Relaxed structures: Nb(110) on MgF2(100) (rutile structure)

The metal film is strained to fit the substrate, and the learned potential PET-MAD placed it. DFT then relaxed the substrate's upper half and the film's two nearest planes, with the rest of the film rigid.

The substrate's slab alone (32 F and 16 Mg atoms), relaxed in r2SCAN+rVV10:
48
Lattice="-4.6043 3.0382 0 -4.6043 -9.1146 0 0 0 28.8089" pbc="T T F"
F -7.582 -6.079 5.5
F -7.582 -3.041 5.5
F -2.977 -3.041 5.5
F -2.977 -0.003 5.5
Mg -6.971 -4.56 6.459
Mg -2.367 -4.56 6.459
Mg -2.367 -1.522 6.459
Mg -2.367 1.516 6.459
F -5.902 -6.078 7.313
F -5.902 -3.04 7.313
F -5.902 -0.002 7.313
F -1.298 -0.002 7.313
F -8.266 -4.559 7.907
F -3.661 -4.559 7.907
F -3.661 -1.52 7.907
F -3.661 1.518 7.907
Mg -4.603 -6.077 8.783
Mg -4.603 -3.039 8.783
Mg -4.603 -0.001 8.783
Mg -4.603 3.037 8.783
F -5.513 -7.596 9.692
F -5.513 -4.557 9.692
F -5.513 -1.519 9.692
F -0.908 -1.519 9.692
F -7.815 -6.076 10.178
F -3.211 -6.076 10.178
F -3.211 -3.038 10.178
F -3.211 0 10.178
Mg -6.905 -4.558 11.086
Mg -6.905 -1.52 11.086
Mg -2.301 -1.52 11.086
Mg -2.301 1.518 11.086
F -5.964 -6.078 11.963
F -5.964 -3.04 11.963
F -5.964 -0.001 11.963
F -1.36 -0.001 11.963
F -8.205 -4.56 12.554
F -3.601 -4.56 12.554
F -3.601 -1.522 12.554
F -3.601 1.517 12.554
Mg -4.669 -6.08 13.409
Mg -4.669 -3.042 13.409
Mg -4.669 -0.004 13.409
Mg -0.064 -0.004 13.409
F -5.275 -7.599 14.371
F -5.275 -4.561 14.371
F -5.275 -1.523 14.371
F -5.275 1.515 14.371

The strained film alone (28 Nb atoms), relaxed in r2SCAN+rVV10:
28
Lattice="-4.6043 3.0382 0 -4.6043 -9.1146 0 0 0 28.8089" pbc="T T F"
Nb -5.161 -7.091 16.865
Nb -3.188 -4.921 16.865
Nb -6.477 -4.487 16.865
Nb -4.504 -2.317 16.865
Nb -2.53 -0.147 16.865
Nb -5.819 0.287 16.865
Nb -3.846 2.457 16.865
Nb -6.809 -6.873 18.998
Nb -4.835 -4.703 18.998
Nb -8.124 -4.269 18.998
Nb -2.862 -2.533 18.998
Nb -6.151 -2.099 18.998
Nb -0.889 -0.362 18.998
Nb -4.177 0.072 18.998
Nb -5.164 -7.088 21.271
Nb -3.191 -4.918 21.271
Nb -6.479 -4.484 21.271
Nb -4.506 -2.314 21.271
Nb -2.533 -0.144 21.271
Nb -5.822 0.29 21.271
Nb -3.848 2.46 21.271
Nb -6.808 -6.871 23.601
Nb -4.835 -4.701 23.601
Nb -8.124 -4.267 23.601
Nb -2.862 -2.531 23.601
Nb -6.151 -2.097 23.601
Nb -0.889 -0.361 23.601
Nb -4.177 0.073 23.601
